Relaxed structures: P-3m1 HfS2(0001) on Fm-3m GeTe(111)

8 cells of HfS2(0001) on 6 of GeTe(111), with [11-20] along [1-21]; the film is strained by +0.3% and +0.3% in the plane and +0.0% along its normal. The learned potential PET-MAD placed the film on the substrate, for up to three pairs of terminations. DFT then relaxed up to 6 Å on each side of the interface, with the rest of the substrate held and the rest of the film rigid, and the same atoms of each slab alone.

The strained slab of P-3m1 HfS2(0001) alone (32 Hf and 64 S atoms), relaxed in r2SCAN+rVV10:
96
Lattice="0 7.2808 0 -12.6107 0 0 0 0 33.6" pbc="T T F"
S -8.38 1.277 6.563
S -2.075 1.278 6.564
S -11.533 3.097 6.564
S -5.227 3.097 6.563
S -8.38 4.917 6.563
S -2.075 4.917 6.564
S -11.533 6.737 6.564
S -5.226 6.737 6.563
Hf -10.478 1.276 7.994
Hf -4.173 1.276 7.993
Hf -7.325 3.096 7.993
Hf -1.022 3.096 7.996
Hf -10.479 4.916 7.993
Hf -4.173 4.916 7.995
Hf -7.326 6.736 7.993
Hf -1.02 6.737 7.994
S -12.581 1.277 9.423
S -6.276 1.278 9.423
S -9.428 3.099 9.422
S -3.123 3.099 9.424
S -12.58 4.919 9.423
S -6.275 4.918 9.422
S -9.428 6.738 9.422
S -3.123 6.739 9.423
S -8.381 1.27 12.42
S -2.075 1.27 12.42
S -11.533 3.09 12.42
S -5.228 3.09 12.42
S -8.381 4.911 12.42
S -2.075 4.911 12.42
S -11.533 6.731 12.42
S -5.228 6.731 12.42
Hf -10.48 1.271 13.851
Hf -4.174 1.271 13.851
Hf -7.327 3.091 13.851
Hf -1.022 3.091 13.851
Hf -10.48 4.912 13.851
Hf -4.174 4.912 13.851
Hf -7.327 6.732 13.851
Hf -1.022 6.732 13.851
S -12.583 1.272 15.283
S -6.278 1.272 15.283
S -9.43 3.092 15.283
S -3.125 3.092 15.283
S -12.583 4.912 15.283
S -6.278 4.912 15.283
S -9.43 6.732 15.283
S -3.125 6.732 15.283
S -8.381 1.27 18.305
S -2.075 1.27 18.305
S -11.533 3.09 18.305
S -5.228 3.09 18.305
S -8.381 4.911 18.305
S -2.075 4.911 18.305
S -11.533 6.731 18.305
S -5.228 6.731 18.305
Hf -10.48 1.271 19.737
Hf -4.174 1.271 19.737
Hf -7.327 3.091 19.737
Hf -1.022 3.091 19.737
Hf -10.48 4.912 19.737
Hf -4.174 4.912 19.737
Hf -7.327 6.732 19.737
Hf -1.022 6.732 19.737
S -12.583 1.272 21.169
S -6.278 1.272 21.169
S -9.43 3.092 21.169
S -3.125 3.092 21.169
S -12.583 4.912 21.169
S -6.278 4.912 21.169
S -9.43 6.732 21.169
S -3.125 6.732 21.169
S -8.384 1.268 24.176
S -2.079 1.268 24.176
S -11.537 3.088 24.176
S -5.231 3.088 24.176
S -8.384 4.908 24.176
S -2.079 4.908 24.176
S -11.537 6.728 24.176
S -5.231 6.728 24.176
Hf -10.484 1.262 25.607
Hf -4.178 1.262 25.607
Hf -7.331 3.083 25.607
Hf -1.026 3.083 25.607
Hf -10.484 4.903 25.607
Hf -4.178 4.903 25.607
Hf -7.331 6.723 25.607
Hf -1.026 6.723 25.607
S -12.584 1.269 27.037
S -6.279 1.269 27.037
S -9.432 3.089 27.037
S -3.126 3.089 27.037
S -12.584 4.909 27.037
S -6.279 4.909 27.037
S -9.432 6.729 27.037
S -3.126 6.729 27.037
